Relaxed structures: P21/m Bi2In4S9(001) on Fd-3m La2Zr2O7(110)

2 cells of Bi2In4S9(001) on 1 of La2Zr2O7(110), with [010] along [1-10]; the film is strained by −2.9% and −3.1% in the plane and +2.7% along its normal. The learned potential PET-MAD placed the film on the substrate, for up to three pairs of terminations. DFT then relaxed up to 6 Å on each side of the interface, with the rest of the substrate held and the rest of the film rigid, and the same atoms of each slab alone.

The interface (16 Bi, 32 In, 20 La, 70 O, 72 S and 20 Zr atoms), relaxed in r2SCAN+rVV10:
230
Lattice="7.6252 0 0 0 10.7837 0 0 0 67.2" pbc="T T F"
O 1.7 8.136 7.256
O 5.925 8.134 7.262
La 3.809 9.623 7.485
Zr 0 9.255 7.582
O 1.493 0.008 7.809
O 6.132 0.007 7.808
O 3.814 0.68 9.13
O 3.813 5.228 9.34
La 1.927 6.744 9.262
La 5.697 6.744 9.257
O 3.81 8.34 9.296
Zr 1.81 1.202 9.425
Zr 5.815 1.199 9.425
O 0 2.134 9.351
O 0 5.549 9.409
O 0.003 8.571 9.415
O 2.254 2.711 10.802
O 5.368 2.712 10.797
O 1.597 10.747 10.948
O 6.027 10.748 10.949
Zr 3.811 4.118 11.108
La 7.624 4.053 11.102
La 3.812 9.314 11.338
Zr 0 9.361 11.328
O 2.242 5.39 11.612
O 5.381 5.387 11.617
O 1.597 8.108 11.59
O 6.028 8.105 11.585
O 3.813 0 13.147
La 1.906 1.348 13.147
La 5.719 1.348 13.147
O 0 2.696 13.147
O 3.813 3.158 13.147
O 0 5.854 13.147
Zr 1.906 6.74 13.147
Zr 5.719 6.74 13.147
O 3.813 7.626 13.147
O 0 10.322 13.147
O 2.233 5.392 14.727
O 5.392 5.392 14.727
O 1.579 8.088 14.727
O 6.046 8.088 14.727
La 0 4.044 15.054
Zr 3.813 4.044 15.054
Zr 0 9.436 15.054
La 3.813 9.436 15.054
O 1.579 0 15.38
O 6.046 0 15.38
O 2.233 2.696 15.38
O 5.392 2.696 15.38
O 3.813 0.462 16.96
Zr 1.906 1.348 16.96
Zr 5.719 1.348 16.96
O 0 2.234 16.96
O 3.813 4.93 16.96
O 0 5.392 16.96
La 1.906 6.74 16.96
La 5.719 6.74 16.96
O 3.813 8.088 16.96
O 0 8.55 16.96
O 1.579 0 18.539
O 6.046 0 18.539
O 2.233 2.696 18.539
O 5.392 2.696 18.539
La 0 4.044 18.866
Zr 3.813 4.044 18.866
Zr 0 9.436 18.866
La 3.813 9.436 18.866
O 2.233 5.392 19.193
O 5.392 5.392 19.193
O 1.579 8.088 19.193
O 6.046 8.088 19.193
O 3.813 0 20.772
La 1.906 1.348 20.772
La 5.719 1.348 20.772
O 0 2.696 20.772
O 3.813 3.158 20.772
O 0 5.854 20.772
Zr 1.906 6.74 20.772
Zr 5.719 6.74 20.772
O 3.813 7.626 20.772
O 0 10.322 20.772
O 2.246 5.401 22.312
O 5.379 5.401 22.312
O 1.579 8.113 22.336
O 6.045 8.112 22.336
La 3.811 9.284 22.579
Zr 0 9.377 22.642
La 0 4.093 22.763
Zr 3.812 4.109 22.772
O 2.215 2.726 23.043
O 5.41 2.726 23.043
O 1.629 10.771 22.997
O 5.996 10.771 22.997
Zr 1.815 1.293 24.484
Zr 5.809 1.294 24.484
O 3.812 5.171 24.543
O 0 5.564 24.474
O 0 2.194 24.625
O 3.811 8.334 24.644
O 7.624 8.532 24.568
La 1.952 6.684 24.694
La 5.672 6.685 24.691
O 3.812 0.983 24.95
O 1.493 10.69 25.962
O 6.131 10.691 25.963
Zr 7.624 9.345 26.368
La 3.813 9.789 26.442
O 1.746 8.102 26.733
O 5.872 8.104 26.731
S 7.618 5.577 28.136
S 3.806 5.683 28.055
S 1.947 1.611 28.629
S 5.658 1.609 28.629
In 1.891 7.351 28.698
In 5.721 7.352 28.696
S 7.618 9.158 29.197
S 3.805 9.085 29.349
Bi 1.906 4.025 29.706
Bi 5.7 4.025 29.705
In 7.616 0.812 30.171
In 3.803 0.802 30.31
S 1.856 6.717 31.281
S 5.755 6.716 31.28
S 3.804 3.141 31.442
S 7.616 3.135 31.364
S 1.857 10.598 31.806
S 5.751 10.598 31.806
In 3.806 8.184 31.894
In 7.617 8.348 31.857
Bi 1.898 3.602 33.963
Bi 5.71 3.602 33.963
S 3.803 8.735 34.322
S 7.616 8.735 34.322
S 3.802 5.422 34.361
S 7.614 5.422 34.361
In 1.898 10.41 34.377
In 5.711 10.41 34.377
S 3.806 1.533 34.803
S 7.618 1.533 34.803
S 1.896 3.614 36.6
S 5.709 3.614 36.6
In 3.802 5.513 37.022
In 7.614 5.513 37.022
S 1.897 10.498 37.035
S 5.71 10.498 37.035
S 1.897 7.189 37.076
S 5.71 7.189 37.076
Bi 3.805 1.533 37.436
Bi 7.618 1.533 37.436
In 1.898 8.389 39.197
In 5.71 8.389 39.197
S 3.805 4.415 39.305
S 7.618 4.415 39.305
S 3.805 9.691 40.031
S 7.617 9.691 40.031
S 1.897 1.833 40.922
S 5.71 1.833 40.922
In 1.899 4.415 40.966
In 5.712 4.415 40.966
S 1.898 6.945 41.335
S 5.71 6.945 41.335
In 3.804 8.349 42.412
In 7.616 8.349 42.412
Bi 3.803 1.58 42.776
Bi 7.616 1.58 42.776
S 3.803 4.197 42.901
S 7.616 4.197 42.901
S 1.898 9.877 43.3
S 5.711 9.877 43.3
S 3.803 7.226 44.739
S 7.615 7.226 44.739
S 1.898 2.124 45.135
S 5.711 2.124 45.135
Bi 1.899 4.745 45.268
Bi 5.711 4.745 45.268
In 1.898 8.755 45.624
In 5.71 8.755 45.624
S 3.805 10.155 46.71
S 7.617 10.155 46.71
In 3.806 1.897 47.074
In 7.619 1.897 47.074
S 3.805 4.48 47.118
S 7.618 4.48 47.118
S 1.897 7.408 48.001
S 5.71 7.408 48.001
S 1.899 1.909 48.737
S 5.712 1.909 48.737
In 3.803 8.699 48.848
In 7.616 8.699 48.848
Bi 1.898 4.78 50.6
Bi 5.71 4.78 50.6
In 1.898 0.805 51.014
In 5.711 0.805 51.014
S 3.802 6.6 50.998
S 7.614 6.6 50.998
S 3.803 9.914 50.959
S 7.616 9.914 50.959
S 3.806 2.712 51.44
S 7.618 2.712 51.44
S 1.896 4.792 53.237
S 5.709 4.792 53.237
S 1.897 0.893 53.672
S 5.71 0.893 53.672
In 3.802 6.691 53.659
In 7.614 6.691 53.659
S 1.897 8.368 53.713
S 5.71 8.368 53.713
Bi 3.805 2.712 54.073
Bi 7.618 2.712 54.073
S 3.8 6.513 56.241
S 7.613 6.513 56.241
In 1.899 8.774 56.179
In 5.711 8.774 56.179
S 3.807 10.409 56.593
S 7.62 10.409 56.593
S 1.888 3.208 56.706
S 5.701 3.208 56.706
In 1.895 5.584 57.871
In 5.708 5.584 57.871
Bi 3.796 2.386 58.395
Bi 7.609 2.386 58.395
S 1.894 8.053 58.791
S 5.707 8.053 58.791
In 3.801 9.802 59.075
In 7.613 9.802 59.075
S 3.801 4.776 59.451
S 7.614 4.776 59.451
S 1.896 0.525 59.956
S 5.709 0.525 59.956

The strained slab of P21/m Bi2In4S9(001) alone (16 Bi, 32 In and 72 S atoms), relaxed in r2SCAN+rVV10:
120
Lattice="7.6252 0 0 0 10.7837 0 0 0 46.08" pbc="T T F"
S 3.791 5.812 7.101
S 7.603 5.812 7.102
S 1.9 1.556 7.61
S 5.713 1.556 7.61
In 1.885 7.315 7.982
In 5.698 7.314 7.982
S 3.794 9.063 8.274
S 7.607 9.063 8.274
Bi 1.9 3.946 8.662
Bi 5.712 3.946 8.662
In 3.806 0.748 9.189
In 7.618 0.748 9.189
S 3.802 3.124 10.349
S 7.615 3.123 10.348
S 1.886 6.7 10.463
S 5.699 6.7 10.463
S 1.899 10.609 10.822
S 5.712 10.609 10.822
In 3.791 8.335 10.878
In 7.604 8.335 10.878
Bi 1.893 3.605 12.986
Bi 5.706 3.605 12.986
S 3.799 8.738 13.345
S 7.611 8.738 13.345
S 3.797 5.425 13.384
S 7.61 5.425 13.384
In 1.894 10.413 13.399
In 5.706 10.413 13.399
S 3.801 1.536 13.826
S 7.614 1.536 13.826
S 1.892 3.616 15.623
S 5.704 3.616 15.623
In 3.798 5.515 16.045
In 7.61 5.515 16.045
S 1.893 7.192 16.099
S 5.705 7.192 16.099
S 1.893 10.501 16.058
S 5.705 10.501 16.058
Bi 3.801 1.536 16.458
Bi 7.613 1.536 16.458
In 1.893 8.391 18.22
In 5.706 8.391 18.22
S 3.801 4.417 18.328
S 7.614 4.417 18.328
S 3.8 9.693 19.054
S 7.613 9.693 19.054
S 1.893 1.836 19.945
S 5.706 1.836 19.945
In 1.895 4.417 19.989
In 5.708 4.417 19.989
S 1.893 6.947 20.358
S 5.706 6.947 20.358
In 3.799 8.352 21.435
In 7.612 8.352 21.435
Bi 3.799 1.582 21.799
Bi 7.612 1.582 21.799
S 3.799 4.199 21.924
S 7.612 4.199 21.924
S 1.894 9.88 22.323
S 5.707 9.88 22.323
S 3.798 7.228 23.762
S 7.611 7.228 23.762
S 1.894 2.126 24.158
S 5.706 2.126 24.158
Bi 1.895 4.748 24.291
Bi 5.707 4.748 24.291
In 1.893 8.758 24.647
In 5.706 8.758 24.647
S 3.8 10.157 25.733
S 7.613 10.157 25.733
In 3.802 1.9 26.096
In 7.614 1.9 26.096
S 3.801 4.482 26.141
S 7.614 4.482 26.141
S 1.893 7.411 27.024
S 5.706 7.411 27.024
S 1.895 1.912 27.76
S 5.708 1.912 27.76
In 3.799 8.701 27.871
In 7.612 8.701 27.871
Bi 1.893 4.783 29.623
Bi 5.706 4.783 29.623
In 1.894 0.808 30.036
In 5.706 0.808 30.036
S 3.797 6.603 30.021
S 7.61 6.603 30.021
S 3.799 9.916 29.982
S 7.611 9.916 29.982
S 3.801 2.714 30.463
S 7.614 2.714 30.463
S 1.892 4.795 32.26
S 5.704 4.795 32.26
S 1.893 0.896 32.695
S 5.705 0.896 32.695
In 3.798 6.694 32.682
In 7.61 6.694 32.682
S 1.893 8.37 32.736
S 5.705 8.37 32.736
Bi 3.801 2.714 33.095
Bi 7.613 2.714 33.095
In 1.894 8.777 35.202
In 5.707 8.777 35.202
S 3.796 6.516 35.264
S 7.608 6.516 35.264
S 3.803 10.412 35.616
S 7.616 10.412 35.616
S 1.884 3.211 35.729
S 5.697 3.211 35.729
In 1.891 5.586 36.894
In 5.704 5.586 36.894
Bi 3.792 2.388 37.418
Bi 7.604 2.388 37.418
S 1.89 8.056 37.814
S 5.703 8.056 37.814
In 3.797 9.805 38.097
In 7.609 9.805 38.097
S 3.797 4.778 38.473
S 7.609 4.778 38.473
S 1.892 0.528 38.978
S 5.705 0.528 38.978

The interface (16 Bi, 32 In, 20 La, 70 O, 72 S and 20 Zr atoms), relaxed in r2SCAN+rVV10:
230
Lattice="7.6252 0 0 0 10.7837 0 0 0 67.2" pbc="T T F"
O 1.7 8.136 7.288
O 5.925 8.134 7.294
La 3.809 9.623 7.517
Zr 0 9.255 7.614
O 1.493 0.008 7.841
O 6.132 0.007 7.84
O 3.814 0.68 9.162
La 1.927 6.744 9.294
La 5.697 6.744 9.289
O 3.81 8.34 9.328
O 0 2.134 9.383
O 3.813 5.228 9.372
O 0 5.549 9.441
O 0.003 8.571 9.447
Zr 1.81 1.202 9.457
Zr 5.815 1.199 9.457
O 2.254 2.711 10.833
O 5.368 2.712 10.829
O 1.597 10.747 10.98
O 6.027 10.748 10.981
Zr 3.811 4.118 11.14
La 7.624 4.053 11.134
La 3.812 9.314 11.369
Zr 0 9.361 11.36
O 2.242 5.39 11.644
O 5.381 5.387 11.649
O 1.597 8.108 11.622
O 6.028 8.105 11.617
O 3.813 0 13.179
La 1.906 1.348 13.179
La 5.719 1.348 13.179
O 0 2.696 13.179
O 3.813 3.158 13.179
O 0 5.854 13.179
Zr 1.906 6.74 13.179
Zr 5.719 6.74 13.179
O 3.813 7.626 13.179
O 0 10.322 13.179
O 2.233 5.392 14.759
O 5.392 5.392 14.759
O 1.579 8.088 14.759
O 6.046 8.088 14.759
La 0 4.044 15.086
Zr 3.813 4.044 15.086
Zr 0 9.436 15.086
La 3.813 9.436 15.086
O 1.579 0 15.412
O 6.046 0 15.412
O 2.233 2.696 15.412
O 5.392 2.696 15.412
O 3.813 0.462 16.992
Zr 1.906 1.348 16.992
Zr 5.719 1.348 16.992
O 0 2.234 16.992
O 3.813 4.93 16.992
O 0 5.392 16.992
La 1.906 6.74 16.992
La 5.719 6.74 16.992
O 3.813 8.088 16.992
O 0 8.55 16.992
O 1.579 0 18.572
O 6.046 0 18.572
O 2.233 2.696 18.572
O 5.392 2.696 18.572
La 0 4.044 18.898
Zr 3.813 4.044 18.898
Zr 0 9.436 18.898
La 3.813 9.436 18.898
O 2.233 5.392 19.225
O 5.392 5.392 19.225
O 1.579 8.088 19.225
O 6.046 8.088 19.225
O 3.813 0 20.805
La 1.906 1.348 20.805
La 5.719 1.348 20.805
O 0 2.696 20.805
O 3.813 3.158 20.805
O 0 5.854 20.805
Zr 1.906 6.74 20.805
Zr 5.719 6.74 20.805
O 3.813 7.626 20.805
O 0 10.322 20.805
O 2.259 5.408 22.357
O 5.366 5.408 22.357
O 1.577 8.108 22.36
O 6.047 8.108 22.36
La 3.813 9.283 22.598
Zr 0 9.374 22.683
Zr 3.812 4.105 22.838
La 7.624 4.085 22.816
O 1.634 10.765 23.024
O 5.99 10.765 23.024
O 2.195 2.73 23.08
O 5.43 2.73 23.08
Zr 1.815 1.276 24.513
Zr 5.809 1.276 24.513
O 3.813 5.139 24.634
O -0.001 5.502 24.587
O 3.812 8.318 24.633
O -0.001 8.53 24.578
O -0.001 2.187 24.713
La 1.933 6.733 24.661
La 5.691 6.732 24.663
O 3.812 1.065 24.975
O 1.517 10.677 26.007
O 6.107 10.677 26.006
Zr 7.624 9.333 26.447
La 3.811 9.793 26.476
O 1.715 7.965 26.725
O 5.91 7.964 26.726
Bi 1.894 3.512 28.356
Bi 5.726 3.512 28.356
S 3.81 1.682 28.579
S 7.622 1.718 28.649
In 1.879 7.71 28.852
In 5.743 7.71 28.852
S 3.81 5.755 29.007
S 7.623 5.748 29.063
S 7.624 9.349 29.069
S 3.811 9.232 29.234
S 1.933 3.556 30.903
S 5.688 3.557 30.903
In 3.81 1.694 31.408
In 7.623 1.718 31.39
S 1.897 0.063 31.471
S 5.723 0.063 31.471
S 1.882 7.46 31.55
S 5.737 7.46 31.55
Bi 3.81 5.701 31.721
Bi 7.623 5.686 31.777
In 1.902 9.645 33.58
In 5.715 9.645 33.58
S 3.81 2.835 33.688
S 7.623 2.835 33.688
S 3.809 8.343 34.414
S 7.622 8.343 34.414
In 1.904 2.835 35.349
In 5.717 2.835 35.349
S 1.902 5.417 35.305
S 5.715 5.417 35.305
S 1.902 0.305 35.718
S 5.715 0.305 35.718
In 3.808 9.684 36.795
In 7.621 9.684 36.795
Bi 3.808 5.67 37.159
Bi 7.621 5.67 37.159
S 3.808 3.053 37.284
S 7.621 3.053 37.284
S 1.903 8.156 37.683
S 5.715 8.156 37.683
S 3.807 0.024 39.122
S 7.62 0.024 39.122
S 1.903 5.126 39.518
S 5.715 5.126 39.518
Bi 1.904 2.505 39.651
Bi 5.716 2.505 39.651
In 1.902 9.278 40.007
In 5.715 9.278 40.007
S 3.809 7.879 41.093
S 7.622 7.879 41.093
S 3.81 2.77 41.501
S 7.623 2.77 41.501
In 3.811 5.352 41.457
In 7.623 5.352 41.457
S 1.902 10.625 42.384
S 5.715 10.625 42.384
S 1.904 5.34 43.12
S 5.717 5.34 43.12
In 3.808 9.335 43.231
In 7.621 9.335 43.231
Bi 1.902 2.469 44.983
Bi 5.715 2.469 44.983
S 3.808 8.12 45.342
S 7.62 8.12 45.342
S 3.806 0.649 45.381
S 7.619 0.649 45.381
In 1.903 6.445 45.397
In 5.715 6.445 45.397
S 3.81 4.538 45.823
S 7.623 4.538 45.823
S 1.901 2.458 47.62
S 5.713 2.458 47.62
In 3.807 0.558 48.042
In 7.619 0.558 48.042
S 1.902 6.356 48.055
S 5.714 6.356 48.055
S 1.902 9.666 48.096
S 5.714 9.666 48.096
Bi 3.81 4.538 48.456
Bi 7.622 4.538 48.456
In 1.902 8.466 50.217
In 5.715 8.466 50.217
S 3.81 1.657 50.325
S 7.623 1.657 50.325
S 3.809 7.164 51.051
S 7.622 7.164 51.051
S 1.902 4.238 51.942
S 5.715 4.238 51.942
In 1.904 1.657 51.986
In 5.717 1.657 51.986
S 1.902 9.91 52.355
S 5.715 9.91 52.355
In 3.808 8.506 53.432
In 7.621 8.506 53.432
Bi 3.808 4.491 53.796
Bi 7.621 4.491 53.796
S 3.808 1.875 53.921
S 7.621 1.875 53.921
S 1.903 6.978 54.32
S 5.715 6.978 54.32
S 0.078 9.634 55.878
S 3.891 9.634 55.878
S 1.871 3.923 56.111
S 5.684 3.923 56.111
Bi 1.837 1.378 56.277
Bi 5.649 1.378 56.277
In 2.006 8.087 56.647
In 5.819 8.087 56.647
S 0.017 6.421 57.197
S 3.829 6.421 57.197
S 3.708 1.647 58.181
S 7.521 1.647 58.181
In 3.198 4.13 58.324
In 7.011 4.13 58.324
In 0.525 7.117 59.562
In 4.338 7.117 59.562
S 2.393 8.666 59.576
S 6.206 8.666 59.576
S 1.26 4.736 59.996
S 5.072 4.736 59.996

The strained slab of P21/m Bi2In4S9(001) alone (16 Bi, 32 In and 72 S atoms), relaxed in r2SCAN+rVV10:
120
Lattice="7.6252 0 0 0 10.7837 0 0 0 46.08" pbc="T T F"
S 3.21 9.267 7.039
S 7.023 9.268 7.04
Bi 1.879 3.649 7.502
Bi 5.691 3.648 7.504
S 0.042 1.807 7.777
S 3.854 1.807 7.777
In 1.317 8.155 7.98
In 5.13 8.154 7.98
S 0.092 5.839 8.097
S 3.904 5.839 8.096
S 1.946 3.706 10.046
S 5.759 3.706 10.048
In 3.806 1.758 10.401
In 7.619 1.758 10.401
S 1.893 0.098 10.46
S 5.705 0.098 10.46
S 1.896 7.666 10.457
S 5.709 7.666 10.457
Bi 0.007 5.816 10.721
Bi 3.819 5.816 10.721
In 1.902 9.661 12.58
In 5.715 9.661 12.58
S 3.81 2.851 12.688
S 7.622 2.851 12.688
S 3.809 8.359 13.414
S 7.622 8.359 13.414
In 1.904 2.851 14.349
In 5.716 2.851 14.349
S 1.901 5.433 14.305
S 5.714 5.433 14.305
S 1.902 0.321 14.717
S 5.715 0.321 14.717
In 3.808 9.701 15.795
In 7.621 9.701 15.795
Bi 3.808 5.686 16.159
Bi 7.62 5.686 16.159
S 3.808 3.07 16.284
S 7.62 3.07 16.284
S 1.902 8.173 16.683
S 5.715 8.173 16.683
S 3.807 0.04 18.122
S 7.62 0.04 18.122
S 1.902 5.142 18.518
S 5.715 5.142 18.518
Bi 1.903 2.521 18.651
Bi 5.716 2.521 18.651
In 1.902 9.294 19.007
In 5.715 9.294 19.007
S 3.809 7.895 20.093
S 7.622 7.895 20.093
S 3.809 2.786 20.501
S 7.622 2.786 20.501
In 3.81 5.369 20.456
In 7.623 5.369 20.456
S 1.901 10.642 21.384
S 5.714 10.642 21.384
S 1.904 5.357 22.12
S 5.716 5.357 22.12
In 3.808 9.351 22.231
In 7.62 9.351 22.231
Bi 1.902 2.486 23.982
Bi 5.715 2.486 23.982
S 3.808 8.136 24.342
S 7.62 8.136 24.342
S 3.806 0.666 24.381
S 7.619 0.666 24.381
In 1.902 6.461 24.396
In 5.715 6.461 24.396
S 3.81 4.554 24.823
S 7.623 4.554 24.823
S 1.9 2.474 26.62
S 5.713 2.474 26.62
In 3.806 0.575 27.042
In 7.619 0.575 27.042
S 1.901 6.373 27.055
S 5.714 6.373 27.055
S 1.901 9.682 27.096
S 5.714 9.682 27.096
Bi 3.809 4.554 27.455
Bi 7.622 4.554 27.455
In 1.902 8.483 29.217
In 5.715 8.483 29.217
S 3.81 1.673 29.325
S 7.622 1.673 29.325
S 3.809 7.181 30.051
S 7.622 7.181 30.051
S 1.901 4.255 30.941
S 5.714 4.255 30.941
In 1.904 1.673 30.986
In 5.716 1.673 30.986
S 1.902 9.927 31.354
S 5.715 9.927 31.354
In 3.808 8.522 32.432
In 7.621 8.522 32.432
Bi 3.808 4.508 32.796
Bi 7.62 4.508 32.796
S 3.808 1.891 32.921
S 7.62 1.891 32.921
S 1.902 6.995 33.32
S 5.715 6.995 33.32
S 0.078 9.65 34.877
S 3.891 9.65 34.877
S 1.871 3.94 35.111
S 5.683 3.94 35.111
Bi 1.836 1.394 35.276
Bi 5.649 1.394 35.276
In 2.006 8.103 35.647
In 5.818 8.103 35.647
S 0.016 6.438 36.197
S 3.829 6.438 36.197
S 3.708 1.664 37.181
S 7.52 1.664 37.181
In 3.198 4.146 37.324
In 7.011 4.146 37.324
In 0.525 7.134 38.561
In 4.338 7.134 38.561
S 2.393 8.682 38.576
S 6.205 8.682 38.576
S 1.259 4.752 38.996
S 5.072 4.752 38.996

The interface (16 Bi, 32 In, 20 La, 70 O, 72 S and 20 Zr atoms), relaxed in r2SCAN+rVV10:
230
Lattice="7.6252 0 0 0 10.7837 0 0 0 69.12" pbc="T T F"
O 1.7 8.136 6.605
O 5.925 8.134 6.611
La 3.809 9.623 6.834
Zr 0 9.255 6.931
O 1.493 0.008 7.158
O 6.132 0.007 7.157
O 3.814 0.68 8.479
La 1.927 6.744 8.611
La 5.697 6.744 8.605
O 3.81 8.34 8.645
O 0 2.134 8.699
O 3.813 5.228 8.688
Zr 1.81 1.202 8.774
Zr 5.815 1.199 8.773
O 0 5.549 8.757
O 0.003 8.571 8.764
O 5.368 2.712 10.146
O 2.254 2.711 10.15
O 1.597 10.747 10.296
O 6.027 10.748 10.298
Zr 3.811 4.118 10.457
La 7.624 4.053 10.451
La 3.812 9.314 10.686
Zr 0 9.361 10.677
O 1.597 8.108 10.939
O 6.028 8.105 10.934
O 2.242 5.39 10.961
O 5.381 5.387 10.966
O 3.813 0 12.496
La 1.906 1.348 12.496
La 5.719 1.348 12.496
O 0 2.696 12.496
O 3.813 3.158 12.496
O 0 5.854 12.496
Zr 1.906 6.74 12.496
Zr 5.719 6.74 12.496
O 3.813 7.626 12.496
O 0 10.322 12.496
O 2.233 5.392 14.076
O 5.392 5.392 14.076
O 1.579 8.088 14.076
O 6.046 8.088 14.076
La 0 4.044 14.402
Zr 3.813 4.044 14.402
Zr 0 9.436 14.402
La 3.813 9.436 14.402
O 1.579 0 14.729
O 6.046 0 14.729
O 2.233 2.696 14.729
O 5.392 2.696 14.729
O 3.813 0.462 16.309
Zr 1.906 1.348 16.309
Zr 5.719 1.348 16.309
O 0 2.234 16.309
O 3.813 4.93 16.309
O 0 5.392 16.309
La 1.906 6.74 16.309
La 5.719 6.74 16.309
O 3.813 8.088 16.309
O 0 8.55 16.309
O 1.579 0 17.888
O 6.046 0 17.888
O 2.233 2.696 17.888
O 5.392 2.696 17.888
La 0 4.044 18.215
Zr 3.813 4.044 18.215
Zr 0 9.436 18.215
La 3.813 9.436 18.215
O 2.233 5.392 18.542
O 5.392 5.392 18.542
O 1.579 8.088 18.542
O 6.046 8.088 18.542
O 3.813 0 20.121
La 1.906 1.348 20.121
La 5.719 1.348 20.121
O 0 2.696 20.121
O 3.813 3.158 20.121
O 0 5.854 20.121
Zr 1.906 6.74 20.121
Zr 5.719 6.74 20.121
O 3.813 7.626 20.121
O 0 10.322 20.121
O 2.249 5.393 21.695
O 5.384 5.381 21.693
O 1.575 8.092 21.684
O 6.056 8.09 21.681
Zr 0.001 9.408 21.974
La 3.817 9.396 21.98
Zr 3.816 4.053 22.133
La 7.615 3.974 22.177
O 1.628 10.738 22.287
O 5.992 10.73 22.292
O 2.247 2.691 22.426
O 5.356 2.673 22.435
O 7.611 2.012 23.767
La 1.909 6.798 23.839
Zr 1.832 1.191 23.866
Zr 5.776 1.157 23.888
La 5.737 6.801 23.855
O 3.822 8.218 23.941
O 0.006 8.532 23.867
O 3.799 0.525 24.038
O 3.814 5.125 24.005
O 0.013 5.386 24.035
O 6.091 10.565 25.346
O 1.516 10.626 25.357
Zr 7.602 9.129 25.804
La 3.673 9.566 25.831
S 1.934 3.017 26.031
S 5.699 3.027 26.025
O 6.086 7.793 26.006
O 1.703 7.966 25.973
Bi 3.812 4.744 26.497
Bi 0.002 4.766 26.534
S 7.624 0.146 28.408
S 3.815 0.207 28.502
In 1.896 2.049 28.697
In 5.73 2.049 28.698
S 3.814 3.824 28.913
S 7.624 3.833 28.919
In 7.622 9.842 30.749
In 3.81 9.812 30.808
S 1.894 1.686 31.141
S 5.725 1.684 31.142
S 1.896 8.315 31.192
S 5.725 8.316 31.198
S 3.809 5 32.517
S 7.622 4.997 32.52
In 3.809 2.473 32.626
In 7.622 2.466 32.647
S 3.809 10.706 33.193
S 7.623 10.691 33.173
In 1.903 9.232 34.029
In 5.716 9.232 34.029
Bi 1.903 5.218 34.393
Bi 5.715 5.218 34.393
S 1.903 2.601 34.518
S 5.715 2.601 34.518
S 3.81 7.705 34.918
S 7.623 7.705 34.918
S 1.902 10.356 36.356
S 5.715 10.356 36.356
S 3.81 4.674 36.752
S 7.623 4.674 36.752
Bi 3.811 2.053 36.886
Bi 7.623 2.053 36.886
In 3.809 8.826 37.242
In 7.622 8.826 37.242
S 1.904 7.427 38.328
S 5.717 7.427 38.328
S 1.905 2.318 38.735
S 5.717 2.318 38.735
In 1.905 4.9 38.691
In 5.718 4.9 38.691
S 3.809 10.173 39.619
S 7.622 10.173 39.619
S 3.811 4.888 40.355
S 7.624 4.888 40.355
In 1.903 8.883 40.465
In 5.715 8.883 40.465
Bi 3.81 2.017 42.217
Bi 7.622 2.017 42.217
S 1.901 0.197 42.615
S 5.714 0.197 42.615
In 3.81 5.993 42.631
In 7.623 5.993 42.631
S 1.902 7.668 42.577
S 5.715 7.668 42.577
S 1.905 4.086 43.058
S 5.718 4.086 43.058
S 3.808 2.006 44.855
S 7.621 2.006 44.855
In 1.901 0.107 45.277
In 5.714 0.107 45.277
S 3.809 5.904 45.289
S 7.622 5.904 45.289
S 3.809 9.214 45.33
S 7.622 9.214 45.33
Bi 1.904 4.086 45.69
Bi 5.717 4.086 45.69
In 3.809 8.014 47.451
In 7.622 8.014 47.451
S 1.905 1.205 47.559
S 5.718 1.205 47.559
S 1.904 6.712 48.285
S 5.716 6.712 48.285
In 3.811 1.205 49.22
In 7.624 1.205 49.22
S 3.809 3.786 49.176
S 7.622 3.786 49.176
S 3.81 9.458 49.589
S 7.622 9.458 49.589
In 1.903 8.054 50.666
In 5.716 8.054 50.666
Bi 1.903 4.04 51.03
Bi 5.715 4.04 51.03
S 1.903 1.423 51.155
S 5.715 1.423 51.155
S 3.81 6.526 51.555
S 7.623 6.526 51.555
S 1.902 9.177 52.993
S 5.715 9.177 52.993
S 3.81 3.496 53.389
S 7.623 3.496 53.389
Bi 3.811 0.874 53.523
Bi 7.623 0.874 53.523
In 3.809 7.648 53.879
In 7.622 7.648 53.879
S 1.904 6.248 54.965
S 5.717 6.248 54.965
S 1.903 1.135 55.342
S 5.716 1.135 55.342
In 1.907 3.691 55.368
In 5.719 3.691 55.368
S 3.809 9.096 56.264
S 7.622 9.096 56.264
S 0 3.684 57.048
S 3.813 3.684 57.048
In 1.903 7.756 56.985
In 5.715 7.756 56.985
In 3.801 4.948 59.174
In 7.614 4.948 59.174
S 1.894 6.696 59.162
S 5.707 6.696 59.162
S 1.901 3.36 60.188
S 5.714 3.36 60.188
S 3.804 5.869 62.21
S 7.617 5.869 62.21
Bi 1.897 4.188 62.555
Bi 5.709 4.188 62.555
